Relaxed structures from a DFT study of these cases:
- HfI4 adsorbed on β-Si3N4(0001) with 6.0 OH and 6.0 NH per nm²
- the reaction O-H* + HfI4 → O-HfI3* + HI on β-Si3N4(0001) with 6.0 OH and 6.0 NH per nm²
- the reaction N-H* + HfI4 → N-HfI3* + HI on β-Si3N4(0001) with 6.0 OH and 6.0 NH per nm²

They can include metastable forms and reference structures, such as a clean host or a free molecule. Learned potentials proposed many of the starting structures, and made any amorphous part.

A slab (H36HfI4N60O9Si45), relaxed in r2SCAN+rVV10 with the first 60 atoms held:
155
Lattice="13.1581 0 0 -6.5791 11.3953 0 0 0 27.5" pbc="T T F"
H 10.907 0.976 6
H 6.859 1.361 6
H 1.971 1.461 6
H 4.328 4.775 6
H 0.28 5.159 6
H 8.55 5.26 6
H -2.251 8.573 6
H 6.859 8.958 6
H 1.971 9.058 6
H 4.546 1.866 6.36
H -0.657 2.727 6.36
H 9.268 3.005 6.359
H -2.033 5.664 6.36
H 5.922 6.525 6.36
H 2.69 6.803 6.359
H 4.546 9.463 6.36
H -0.657 10.323 6.36
H -3.89 10.602 6.359
N 8.772 0 7.197
Si 10.487 0.212 7.197
Si 7.731 1.378 7.197
Si 1.52 2.207 7.197
N -0.203 2.392 7.197
N 4.609 2.426 7.197
N 8.752 2.779 7.197
N 2.193 3.798 7.197
Si 3.908 4.011 7.197
Si 1.152 5.177 7.197
Si 8.099 6.006 7.197
N -1.97 6.225 7.197
N 6.376 6.19 7.197
N 2.173 6.577 7.197
N -4.386 7.597 7.197
Si -2.672 7.809 7.197
Si 7.731 8.975 7.197
Si 1.52 9.804 7.197
N -0.203 9.989 7.197
N 4.609 10.023 7.197
N -4.406 10.375 7.197
N 4.386 0 8.649
N 10.985 1.02 8.649
N 1.97 1.372 8.649
N 6.782 1.406 8.649
Si 5.059 1.591 8.649
Si -1.152 2.42 8.649
Si 9.251 3.586 8.649
N -2.193 3.798 8.649
N 4.406 4.818 8.649
N 0.203 5.205 8.649
N 8.549 5.171 8.649
Si -1.52 5.39 8.649
Si 5.427 6.218 8.649
Si 2.672 7.384 8.649
N 4.386 7.597 8.649
N -2.173 8.617 8.649
N 1.97 8.969 8.649
N 6.782 9.003 8.649
Si 5.059 9.188 8.649
Si -1.152 10.017 8.649
Si -3.908 11.183 8.649
N 8.768 0 10.108
Si 10.485 0.205 10.098
Si 7.741 1.391 10.099
Si 1.504 2.206 10.103
N -0.216 2.38 10.099
N 4.61 2.411 10.106
N 8.763 2.792 10.097
N 2.194 3.789 10.122
Si 3.911 4.005 10.101
Si 1.163 5.185 10.101
Si 8.089 6.003 10.095
N -1.954 6.217 10.103
N 6.364 6.197 10.095
N 2.182 6.588 10.096
N 8.77 7.596 10.105
Si -2.67 7.797 10.092
Si 7.734 8.973 10.096
Si 1.507 9.806 10.098
N -0.22 9.99 10.096
N 4.618 10.015 10.098
N -4.397 10.385 10.11
N 10.96 1.016 11.543
N 4.379 4.832 11.543
N 8.574 5.183 11.529
N -2.222 8.639 11.536
N 1.945 8.975 11.545
N 6.792 9.006 11.549
Si -3.875 11.222 11.524
N 1.952 1.364 11.576
N 6.8 1.419 11.553
Si 5.086 1.609 11.578
Si -1.165 2.396 11.561
Si 9.266 3.606 11.556
N -2.175 3.795 11.646
N 0.233 5.202 11.553
Si -1.485 5.383 11.564
Si 5.419 6.217 11.558
Si 2.665 7.406 11.561
N 4.382 7.605 11.644
Si 5.059 9.195 11.567
Si -1.155 9.999 11.558
N 4.398 0.002 11.665
N -0.15 2.382 12.94
N 4.576 2.485 12.945
N 6.459 6.23 12.904
N -1.949 6.283 12.928
N 4.595 10.089 12.936
Si 10.467 0.228 13.015
Si 7.748 1.37 13
Si 1.541 2.237 13.027
N 8.765 2.744 12.956
Si 3.905 4.041 13.007
Si 1.147 5.169 13.023
Si 8.141 5.989 13.004
N 2.168 6.541 12.962
Si -2.659 7.801 12.995
Si 7.663 8.824 13.009
Si 1.545 9.811 13.017
N -0.165 9.998 12.956
N -4.429 10.335 13.038
N 8.766 0.001 13.116
N -4.357 7.583 13.099
N 2.201 3.808 13.152
H 9.513 2.698 13.646
H 2.924 6.5 13.643
H -3.599 10.135 13.623
H -0.519 10.657 13.648
H -4.926 11.042 13.595
H -0.578 2.855 13.731
H 4.844 2.043 13.82
H -1.78 5.809 13.809
H 5.961 6.235 13.787
H 4.599 9.548 13.792
O 6.723 1.399 14.278
H 8.34 4.269 14.335
O 4.407 4.966 14.264
O 0.15 5.215 14.314
H 1.775 8.074 14.33
O -2.31 8.692 14.314
O 6.696 8.955 14.297
O 10.801 1.091 14.356
O 1.935 1.369 14.374
O 8.58 5.206 14.355
H -1.388 8.969 14.391
O 2.016 9.011 14.354
H 11.691 1.167 14.717
H 7.028 1.047 15.119
H 0.334 4.643 15.076
H 4.134 4.656 15.145
H 7.082 9.053 15.181
Hf 2.085 1.367 16.297
I -2.072 11.387 16.423
I -0.358 2.765 16.711
I 3.363 3.624 17.324
I -5.757 10.518 17.335

A slab (H36HfI4N60O9Si45), relaxed in r2SCAN+rVV10 with the first 60 atoms held:
155
Lattice="13.1581 0 0 -6.5791 11.3953 0 0 0 27.5" pbc="T T F"
H 10.907 0.976 6
H 6.859 1.361 6
H 1.971 1.461 6
H 4.328 4.775 6
H 0.28 5.159 6
H 8.55 5.26 6
H -2.251 8.573 6
H 6.859 8.958 6
H 1.971 9.058 6
H 4.546 1.866 6.36
H -0.657 2.727 6.36
H 9.268 3.005 6.359
H -2.033 5.664 6.36
H 5.922 6.525 6.36
H 2.69 6.803 6.359
H 4.546 9.463 6.36
H -0.657 10.323 6.36
H -3.89 10.602 6.359
N 8.772 0 7.197
Si 10.487 0.212 7.197
Si 7.731 1.378 7.197
Si 1.52 2.207 7.197
N -0.203 2.392 7.197
N 4.609 2.426 7.197
N 8.752 2.779 7.197
N 2.193 3.798 7.197
Si 3.908 4.011 7.197
Si 1.152 5.177 7.197
Si 8.099 6.006 7.197
N -1.97 6.225 7.197
N 6.376 6.19 7.197
N 2.173 6.577 7.197
N -4.386 7.597 7.197
Si -2.672 7.809 7.197
Si 7.731 8.975 7.197
Si 1.52 9.804 7.197
N -0.203 9.989 7.197
N 4.609 10.023 7.197
N -4.406 10.375 7.197
N 4.386 0 8.649
N 10.985 1.02 8.649
N 1.97 1.372 8.649
N 6.782 1.406 8.649
Si 5.059 1.591 8.649
Si -1.152 2.42 8.649
Si 9.251 3.586 8.649
N -2.193 3.798 8.649
N 4.406 4.818 8.649
N 0.203 5.205 8.649
N 8.549 5.171 8.649
Si -1.52 5.39 8.649
Si 5.427 6.218 8.649
Si 2.672 7.384 8.649
N 4.386 7.597 8.649
N -2.173 8.617 8.649
N 1.97 8.969 8.649
N 6.782 9.003 8.649
Si 5.059 9.188 8.649
Si -1.152 10.017 8.649
Si -3.908 11.183 8.649
N 8.775 0 10.111
Si 10.494 0.2 10.1
Si 7.743 1.391 10.094
Si 1.507 2.215 10.093
N -0.221 2.391 10.104
N 4.616 2.414 10.094
N 8.77 2.791 10.1
N 2.192 3.803 10.106
Si 3.911 3.999 10.095
Si 1.16 5.191 10.097
Si 8.085 6.007 10.099
N -1.971 6.202 10.1
N 6.359 6.201 10.101
N 2.187 6.591 10.1
N 8.769 7.598 10.127
Si -2.666 7.792 10.098
Si 7.737 8.988 10.105
Si 1.504 9.808 10.095
N -0.22 9.992 10.097
N 4.619 10.004 10.11
N -4.401 10.39 10.1
N 1.967 1.391 11.534
N 6.802 1.427 11.54
N 4.416 4.797 11.543
N 0.218 5.231 11.546
N 8.528 5.176 11.55
N -2.163 8.589 11.546
N 1.946 8.976 11.546
N 4.386 0.004 11.644
N 10.997 0.984 11.557
Si 5.082 1.587 11.553
Si -1.15 2.39 11.581
Si 9.252 3.603 11.565
Si -1.502 5.381 11.566
Si 5.414 6.204 11.564
Si 2.661 7.402 11.566
N 6.799 9.019 11.577
Si 5.076 9.181 11.573
Si -1.174 10.005 11.555
Si -3.913 11.212 11.557
N -2.183 3.787 11.674
N 4.383 7.599 11.667
N -4.398 10.332 12.94
Si 10.468 0.22 13.023
Si 7.733 1.354 13.004
Si 1.562 2.22 13.002
N -0.139 2.37 12.974
N 4.581 2.441 12.955
N 8.758 2.73 12.967
Si 3.895 4.01 13.001
Si 1.151 5.157 13.01
Si 8.115 6.012 13.019
N -2.021 6.243 12.964
N 6.416 6.215 12.96
N 2.169 6.541 12.972
Si -2.68 7.827 13.021
Si 7.766 8.969 13.019
Si 1.517 9.817 13.003
N -0.18 10.027 12.958
N 4.603 10.033 13.022
N 2.199 3.81 13.091
N 2.192 11.387 13.107
N -4.386 7.598 13.172
H 4.133 1.824 13.632
H 9.523 2.642 13.636
H -2.465 5.623 13.641
H 2.93 6.471 13.649
H 4.069 9.415 13.641
H -0.482 10.74 13.622
H -0.499 2.979 13.705
H 6.03 6.798 13.701
H -3.757 10.447 13.719
H 5.961 9.6 14.069
H 8.442 4.215 14.218
H -1.277 9.009 14.201
O 10.824 1.112 14.337
O 6.761 1.303 14.313
O 2.215 1.451 14.283
H 6.039 1.948 14.26
O 4.323 4.822 14.343
O 0.186 5.103 14.324
O 8.625 5.165 14.315
H -0.53 5.755 14.286
H 1.846 8.054 14.268
O -2.186 8.684 14.312
O 2.021 9.007 14.32
H 5.253 5.068 14.399
O 6.767 9.084 14.378
H 11.744 1.139 14.626
H 1.675 0.818 14.777
I 4.419 7.522 16.18
I 0.133 0.291 16.669
Hf 6.658 8.936 16.744
I -4.187 7.632 16.818
I 6.189 8.935 19.4

A slab (H36HfI4N60O9Si45), relaxed in r2SCAN+rVV10 with the first 60 atoms held:
155
Lattice="13.1581 0 0 -6.5791 11.3953 0 0 0 27.5" pbc="T T F"
H 10.907 0.976 6
H 6.859 1.361 6
H 1.971 1.461 6
H 4.328 4.775 6
H 0.28 5.159 6
H 8.55 5.26 6
H -2.251 8.573 6
H 6.859 8.958 6
H 1.971 9.058 6
H 4.546 1.866 6.36
H -0.657 2.727 6.36
H 9.268 3.005 6.359
H -2.033 5.664 6.36
H 5.922 6.525 6.36
H 2.69 6.803 6.359
H 4.546 9.463 6.36
H -0.657 10.323 6.36
H -3.89 10.602 6.359
N 8.772 0 7.197
Si 10.487 0.212 7.197
Si 7.731 1.378 7.197
Si 1.52 2.207 7.197
N -0.203 2.392 7.197
N 4.609 2.426 7.197
N 8.752 2.779 7.197
N 2.193 3.798 7.197
Si 3.908 4.011 7.197
Si 1.152 5.177 7.197
Si 8.099 6.006 7.197
N -1.97 6.225 7.197
N 6.376 6.19 7.197
N 2.173 6.577 7.197
N -4.386 7.597 7.197
Si -2.672 7.809 7.197
Si 7.731 8.975 7.197
Si 1.52 9.804 7.197
N -0.203 9.989 7.197
N 4.609 10.023 7.197
N -4.406 10.375 7.197
N 4.386 0 8.649
N 10.985 1.02 8.649
N 1.97 1.372 8.649
N 6.782 1.406 8.649
Si 5.059 1.591 8.649
Si -1.152 2.42 8.649
Si 9.251 3.586 8.649
N -2.193 3.798 8.649
N 4.406 4.818 8.649
N 0.203 5.205 8.649
N 8.549 5.171 8.649
Si -1.52 5.39 8.649
Si 5.427 6.218 8.649
Si 2.672 7.384 8.649
N 4.386 7.597 8.649
N -2.173 8.617 8.649
N 1.97 8.969 8.649
N 6.782 9.003 8.649
Si 5.059 9.188 8.649
Si -1.152 10.017 8.649
Si -3.908 11.183 8.649
N 8.772 0 10.119
Si 10.492 0.199 10.098
Si 7.739 1.391 10.098
Si 1.505 2.209 10.098
N -0.221 2.397 10.1
N 4.614 2.408 10.101
N 8.766 2.791 10.1
N 2.193 3.798 10.119
Si 3.914 3.996 10.098
Si 1.161 5.189 10.098
Si 8.084 6.008 10.098
N -1.966 6.207 10.1
N 6.358 6.196 10.1
N 2.186 6.589 10.1
N -4.386 7.597 10.12
Si -2.666 7.796 10.098
Si 7.74 8.988 10.098
Si 1.504 9.806 10.098
N -0.222 9.994 10.101
N 4.613 10.006 10.1
N -4.393 10.389 10.101
N 10.996 0.995 11.549
N 1.944 1.377 11.55
N 6.799 1.427 11.55
N 4.415 4.794 11.547
N 0.22 5.227 11.549
N 8.521 5.174 11.549
N 1.945 8.973 11.547
N 6.798 9.023 11.547
Si 5.079 1.588 11.567
Si -1.164 2.405 11.563
Si 9.244 3.604 11.563
Si -1.501 5.386 11.564
Si 5.414 6.204 11.563
Si 2.665 7.403 11.563
N -2.165 8.592 11.55
Si 5.078 9.184 11.563
Si -1.164 10.001 11.567
Si -3.915 11.201 11.567
N 4.386 0 11.668
N -2.193 3.799 11.663
N 4.386 7.597 11.663
Si 10.471 0.223 13.017
Si 7.731 1.358 13.016
Si 1.537 2.218 13.016
N -0.167 2.419 12.969
N 4.569 2.45 12.969
N 8.759 2.733 12.969
Si 3.89 4.023 13.014
Si 1.151 5.158 13.017
Si 8.115 6.014 13.017
N -2.011 6.244 12.969
N 6.411 6.217 12.969
N 2.177 6.533 12.969
Si -2.69 7.819 13.016
Si 7.729 8.954 13.014
Si 1.539 9.814 13.014
N -0.163 10.01 12.968
N 4.57 10.042 12.97
N -4.409 10.33 12.968
N 8.774 -0.001 13.143
N 2.193 3.801 13.143
N 8.77 7.596 13.143
H 9.527 2.642 13.634
H -0.473 3.128 13.634
H -2.473 5.623 13.634
H 2.95 6.436 13.629
H 6.109 6.935 13.628
H 4.099 9.421 13.629
H 4.131 1.833 13.652
H -3.655 10.26 13.652
H -0.479 10.696 13.653
H 8.448 4.235 14.25
H 5.262 5.215 14.232
H 1.883 8.03 14.235
H 6.012 9.547 14.234
H 1.847 0.458 14.309
O 10.926 1.09 14.321
O 6.764 1.315 14.327
O 2.059 1.403 14.327
H 11.844 1.398 14.254
H 6.05 1.969 14.306
O 4.344 4.906 14.311
O 0.172 5.118 14.322
O 8.638 5.185 14.321
H -0.553 5.76 14.256
O -2.246 8.678 14.328
O 6.737 8.906 14.312
H -1.322 8.966 14.314
O 2.077 8.98 14.312
I 4.387 2.51 17.016
I -4.367 10.144 17.019
I -0.022 10.141 17.014
Hf 4.386 0.001 17.915
I 4.39 0.002 20.574

A slab (H36HfI4N60O9Si45), relaxed in r2SCAN+rVV10 with the first 60 atoms held:
155
Lattice="13.1581 0 0 -6.5791 11.3953 0 0 0 27.5" pbc="T T F"
H 10.907 0.976 6
H 6.859 1.361 6
H 1.971 1.461 6
H 4.328 4.775 6
H 0.28 5.159 6
H 8.55 5.26 6
H -2.251 8.573 6
H 6.859 8.958 6
H 1.971 9.058 6
H 4.546 1.866 6.36
H -0.657 2.727 6.36
H 9.268 3.005 6.359
H -2.033 5.664 6.36
H 5.922 6.525 6.36
H 2.69 6.803 6.359
H 4.546 9.463 6.36
H -0.657 10.323 6.36
H -3.89 10.602 6.359
N 8.772 0 7.197
Si 10.487 0.212 7.197
Si 7.731 1.378 7.197
Si 1.52 2.207 7.197
N -0.203 2.392 7.197
N 4.609 2.426 7.197
N 8.752 2.779 7.197
N 2.193 3.798 7.197
Si 3.908 4.011 7.197
Si 1.152 5.177 7.197
Si 8.099 6.006 7.197
N -1.97 6.225 7.197
N 6.376 6.19 7.197
N 2.173 6.577 7.197
N -4.386 7.597 7.197
Si -2.672 7.809 7.197
Si 7.731 8.975 7.197
Si 1.52 9.804 7.197
N -0.203 9.989 7.197
N 4.609 10.023 7.197
N -4.406 10.375 7.197
N 4.386 0 8.649
N 10.985 1.02 8.649
N 1.97 1.372 8.649
N 6.782 1.406 8.649
Si 5.059 1.591 8.649
Si -1.152 2.42 8.649
Si 9.251 3.586 8.649
N -2.193 3.798 8.649
N 4.406 4.818 8.649
N 0.203 5.205 8.649
N 8.549 5.171 8.649
Si -1.52 5.39 8.649
Si 5.427 6.218 8.649
Si 2.672 7.384 8.649
N 4.386 7.597 8.649
N -2.173 8.617 8.649
N 1.97 8.969 8.649
N 6.782 9.003 8.649
Si 5.059 9.188 8.649
Si -1.152 10.017 8.649
Si -3.908 11.183 8.649
N 8.772 0.002 10.105
Si 10.489 0.202 10.1
Si 7.74 1.389 10.102
Si 1.503 2.206 10.103
N -0.217 2.379 10.099
N 4.612 2.41 10.108
N 8.763 2.79 10.096
N 2.192 3.789 10.12
Si 3.911 4.002 10.101
Si 1.161 5.183 10.1
Si 8.088 6.001 10.098
N -1.959 6.219 10.103
N 6.362 6.195 10.098
N 2.181 6.586 10.093
N 8.764 7.598 10.111
Si -2.675 7.801 10.096
Si 7.733 8.979 10.092
Si 1.514 9.808 10.094
N -0.217 9.984 10.1
N 4.618 10.011 10.099
N -4.398 10.386 10.104
N 4.37 4.832 11.542
N 8.572 5.183 11.534
N -2.246 8.647 11.547
N 1.985 8.985 11.531
N 6.789 9.029 11.543
Si -3.873 11.226 11.514
N 4.396 0.001 11.647
N 10.991 0.988 11.554
N 1.95 1.366 11.575
N 6.804 1.401 11.556
Si 5.092 1.602 11.58
Si -1.162 2.393 11.564
Si 9.259 3.6 11.56
N -2.179 3.788 11.643
N 0.227 5.202 11.55
Si -1.493 5.378 11.562
Si 5.417 6.208 11.559
Si 2.666 7.402 11.552
Si 5.057 9.186 11.564
Si -1.155 9.998 11.562
N 4.383 7.6 11.65
N -0.15 2.386 12.943
N 4.582 2.481 12.947
N 8.757 2.726 12.942
N 6.45 6.22 12.908
N -1.967 6.274 12.927
N -0.153 9.96 12.932
Si 10.465 0.224 13.025
Si 7.74 1.353 13.021
Si 1.542 2.231 13.033
Si 3.905 4.034 13.007
Si 1.146 5.166 13.017
Si 8.129 5.977 13.013
N 2.169 6.538 12.954
Si -2.675 7.791 12.99
Si 7.662 8.833 13.007
Si 1.533 9.801 13.001
N 4.586 10.045 12.99
N -4.417 10.337 13.02
N -4.374 7.577 13.122
N 2.19 11.377 13.11
N 2.199 3.804 13.151
H 2.931 6.481 13.627
H 4.098 9.424 13.638
H -3.576 10.141 13.585
H -4.896 11.041 13.599
H 9.465 2.733 13.673
H -0.574 2.868 13.731
H 4.962 2.101 13.812
H -1.714 5.829 13.803
H 5.954 6.253 13.792
H -0.664 9.928 13.809
H 5.992 9.55 14.221
O 6.807 1.521 14.346
O 4.401 4.96 14.264
O 0.148 5.231 14.305
H 1.794 8.057 14.298
O -2.219 8.728 14.258
O 2.044 8.993 14.325
O 6.769 8.975 14.339
O 10.809 1.083 14.361
O 1.926 1.356 14.374
H 8.264 4.29 14.418
O 8.572 5.204 14.369
H 11.7 1.194 14.708
H 6.618 0.788 14.942
H 0.309 4.649 15.067
H 4.14 4.644 15.147
H -2.623 8.587 15.12
Hf 2.086 1.371 16.305
I -2.067 11.316 16.386
I -0.325 2.84 16.687
I 3.447 3.567 17.343
I -5.753 10.612 17.405

A slab (H36HfI4N60O9Si45), relaxed in r2SCAN+rVV10 with the first 60 atoms held:
155
Lattice="13.1581 0 0 -6.5791 11.3953 0 0 0 27.5" pbc="T T F"
H 10.907 0.976 6
H 6.859 1.361 6
H 1.971 1.461 6
H 4.328 4.775 6
H 0.28 5.159 6
H 8.55 5.26 6
H -2.251 8.573 6
H 6.859 8.958 6
H 1.971 9.058 6
H 4.546 1.866 6.36
H -0.657 2.727 6.36
H 9.268 3.005 6.359
H -2.033 5.664 6.36
H 5.922 6.525 6.36
H 2.69 6.803 6.359
H 4.546 9.463 6.36
H -0.657 10.323 6.36
H -3.89 10.602 6.359
N 8.772 0 7.197
Si 10.487 0.212 7.197
Si 7.731 1.378 7.197
Si 1.52 2.207 7.197
N -0.203 2.392 7.197
N 4.609 2.426 7.197
N 8.752 2.779 7.197
N 2.193 3.798 7.197
Si 3.908 4.011 7.197
Si 1.152 5.177 7.197
Si 8.099 6.006 7.197
N -1.97 6.225 7.197
N 6.376 6.19 7.197
N 2.173 6.577 7.197
N -4.386 7.597 7.197
Si -2.672 7.809 7.197
Si 7.731 8.975 7.197
Si 1.52 9.804 7.197
N -0.203 9.989 7.197
N 4.609 10.023 7.197
N -4.406 10.375 7.197
N 4.386 0 8.649
N 10.985 1.02 8.649
N 1.97 1.372 8.649
N 6.782 1.406 8.649
Si 5.059 1.591 8.649
Si -1.152 2.42 8.649
Si 9.251 3.586 8.649
N -2.193 3.798 8.649
N 4.406 4.818 8.649
N 0.203 5.205 8.649
N 8.549 5.171 8.649
Si -1.52 5.39 8.649
Si 5.427 6.218 8.649
Si 2.672 7.384 8.649
N 4.386 7.597 8.649
N -2.173 8.617 8.649
N 1.97 8.969 8.649
N 6.782 9.003 8.649
Si 5.059 9.188 8.649
Si -1.152 10.017 8.649
Si -3.908 11.183 8.649
N 8.773 0 10.119
Si 10.493 0.198 10.099
Si 7.74 1.39 10.097
Si 1.504 2.209 10.099
N -0.222 2.397 10.101
N 4.613 2.409 10.1
N 8.765 2.791 10.1
N 2.192 3.798 10.119
Si 3.913 3.997 10.097
Si 1.16 5.189 10.098
Si 8.084 6.009 10.097
N -1.966 6.207 10.1
N 6.358 6.196 10.1
N 2.186 6.589 10.1
N -4.386 7.598 10.119
Si -2.666 7.796 10.098
Si 7.74 8.988 10.098
Si 1.505 9.806 10.098
N -0.221 9.994 10.1
N 4.613 10.004 10.101
N -4.392 10.388 10.101
N 1.941 1.375 11.55
N 6.799 1.425 11.546
N 4.414 4.795 11.546
N 0.218 5.225 11.548
N 8.524 5.176 11.546
N -2.163 8.593 11.548
N 1.944 8.972 11.549
N 10.996 0.994 11.55
Si 5.079 1.59 11.566
Si -1.166 2.405 11.565
Si 9.242 3.604 11.565
Si -1.502 5.386 11.564
Si 5.416 6.202 11.566
Si 2.665 7.401 11.564
N 6.799 9.026 11.55
Si 5.079 9.183 11.565
Si -1.164 10.003 11.564
Si -3.913 11.202 11.564
N 4.387 0.002 11.665
N 10.963 3.798 11.665
N 4.387 7.595 11.666
Si 10.47 0.221 13.017
Si 7.729 1.353 13.012
Si 1.535 2.217 13.017
N -0.169 2.418 12.971
N 4.569 2.452 12.969
N 8.75 2.731 12.968
Si 3.886 4.025 13.013
Si 1.149 5.157 13.016
Si 8.121 6.017 13.013
N -2.01 6.246 12.969
N 6.418 6.212 12.968
N 2.175 6.532 12.969
Si -2.687 7.822 13.016
Si 7.731 8.957 13.017
Si 1.538 9.812 13.016
N -0.166 10.013 12.97
N 4.569 10.04 12.971
N -4.4 10.332 12.971
N 2.189 3.798 13.142
N -4.385 7.6 13.141
N 2.195 11.392 13.141
H 4.123 1.834 13.646
H 9.508 2.655 13.646
H -0.473 3.133 13.633
H -2.476 5.627 13.633
H 2.943 6.439 13.634
H 6.105 6.907 13.646
H 4.102 9.419 13.633
H -3.63 10.239 13.633
H -0.469 10.726 13.633
H 1.87 0.435 14.243
H 11.845 1.401 14.246
H 6.021 9.558 14.244
O 10.929 1.087 14.323
O 6.745 1.281 14.311
O 2.055 1.385 14.322
H 6.033 1.938 14.293
H 8.461 4.257 14.298
O 4.316 4.913 14.312
O 0.169 5.115 14.321
H 5.241 5.2 14.295
O 8.675 5.202 14.313
H -0.556 5.756 14.255
H 1.87 8.037 14.258
O -2.234 8.692 14.32
O 6.751 8.922 14.322
H -1.316 9 14.252
O 2.065 8.986 14.321
I 4.463 2.427 17.042
I 8.81 2.657 17.046
I 6.438 6.307 17.05
Hf 6.569 3.795 17.936
I 6.564 3.791 20.595

A slab (H36HfI4N60O9Si45), relaxed in r2SCAN+rVV10 with the first 60 atoms held:
155
Lattice="13.1581 0 0 -6.5791 11.3953 0 0 0 27.5" pbc="T T F"
H 10.907 0.976 6
H 6.859 1.361 6
H 1.971 1.461 6
H 4.328 4.775 6
H 0.28 5.159 6
H 8.55 5.26 6
H -2.251 8.573 6
H 6.859 8.958 6
H 1.971 9.058 6
H 4.546 1.866 6.36
H -0.657 2.727 6.36
H 9.268 3.005 6.359
H -2.033 5.664 6.36
H 5.922 6.525 6.36
H 2.69 6.803 6.359
H 4.546 9.463 6.36
H -0.657 10.323 6.36
H -3.89 10.602 6.359
N 8.772 0 7.197
Si 10.487 0.212 7.197
Si 7.731 1.378 7.197
Si 1.52 2.207 7.197
N -0.203 2.392 7.197
N 4.609 2.426 7.197
N 8.752 2.779 7.197
N 2.193 3.798 7.197
Si 3.908 4.011 7.197
Si 1.152 5.177 7.197
Si 8.099 6.006 7.197
N -1.97 6.225 7.197
N 6.376 6.19 7.197
N 2.173 6.577 7.197
N -4.386 7.597 7.197
Si -2.672 7.809 7.197
Si 7.731 8.975 7.197
Si 1.52 9.804 7.197
N -0.203 9.989 7.197
N 4.609 10.023 7.197
N -4.406 10.375 7.197
N 4.386 0 8.649
N 10.985 1.02 8.649
N 1.97 1.372 8.649
N 6.782 1.406 8.649
Si 5.059 1.591 8.649
Si -1.152 2.42 8.649
Si 9.251 3.586 8.649
N -2.193 3.798 8.649
N 4.406 4.818 8.649
N 0.203 5.205 8.649
N 8.549 5.171 8.649
Si -1.52 5.39 8.649
Si 5.427 6.218 8.649
Si 2.672 7.384 8.649
N 4.386 7.597 8.649
N -2.173 8.617 8.649
N 1.97 8.969 8.649
N 6.782 9.003 8.649
Si 5.059 9.188 8.649
Si -1.152 10.017 8.649
Si -3.908 11.183 8.649
N 8.77 0.004 10.129
Si 10.492 0.2 10.1
Si 7.737 1.392 10.108
Si 1.504 2.21 10.097
N -0.222 2.398 10.1
N 4.618 2.405 10.106
N 8.759 2.794 10.102
N 2.195 3.798 10.118
Si 3.916 3.994 10.097
Si 1.161 5.188 10.097
Si 8.086 6.011 10.096
N -1.963 6.21 10.101
N 6.36 6.194 10.099
N 2.187 6.588 10.098
N -4.386 7.599 10.107
Si -2.668 7.797 10.096
Si 7.74 8.988 10.095
Si 1.507 9.808 10.095
N -0.219 9.997 10.099
N 4.61 10.006 10.096
N -4.392 10.389 10.1
N 1.951 1.379 11.546
N 4.426 4.784 11.546
N 0.222 5.222 11.548
N 8.528 5.181 11.547
N -2.169 8.599 11.544
N 1.961 8.979 11.538
N 6.794 9.028 11.54
N 10.993 0.998 11.551
N 6.799 1.421 11.579
Si 5.076 1.58 11.57
Si -1.17 2.411 11.563
Si 9.242 3.61 11.565
Si -1.498 5.393 11.567
Si 5.42 6.199 11.564
Si 2.669 7.402 11.559
Si 5.075 9.182 11.557
Si -1.158 9.997 11.566
Si -3.914 11.199 11.565
N -2.195 3.806 11.664
N 4.39 7.59 11.659
N -2.192 11.391 11.672
N -0.139 9.992 12.945
Si 10.485 0.224 13.026
Si 7.752 1.362 13.031
Si 1.532 2.215 13.011
N -0.166 2.428 12.962
N 4.593 2.44 12.999
N 8.75 2.735 12.955
Si 3.898 4.025 13.016
Si 1.158 5.151 13.012
Si 8.121 6.023 13.008
N 6.416 6.206 12.974
N -1.995 6.26 12.976
N 2.183 6.524 12.96
Si -2.694 7.827 13.008
Si 7.725 8.959 13.004
Si 1.557 9.806 13.012
N 4.561 10.036 12.955
N -4.414 10.339 12.97
N 2.203 3.791 13.139
N -4.391 7.607 13.089
N 8.778 0.004 13.192
H 4.07 1.832 13.635
H -0.477 3.127 13.637
H -2.459 5.644 13.644
H 2.958 6.426 13.617
H 6.118 6.927 13.631
H 4.106 9.416 13.625
H -3.651 10.248 13.642
H 9.438 2.769 13.705
H -0.53 10.507 13.729
H 5.947 1.974 14.129
H 1.849 0.432 14.245
H 11.905 1.369 14.233
H 5.253 5.241 14.235
H 1.924 8.01 14.206
O 10.993 1.051 14.327
O 2.042 1.381 14.314
O 4.329 4.948 14.288
O 0.184 5.107 14.32
O 8.703 5.292 14.339
H -0.539 5.75 14.259
O -2.336 8.699 14.337
O 6.752 8.896 14.312
O 2.137 8.955 14.276
H 6.032 9.544 14.274
O 6.744 1.434 14.387
H 8.413 4.405 14.585
H -1.416 8.85 14.58
I 9.095 2.739 16.616
I -0.008 10.019 16.627
I 4.406 2.539 16.68
Hf 6.782 1.314 16.826
I 6.915 1.277 19.517
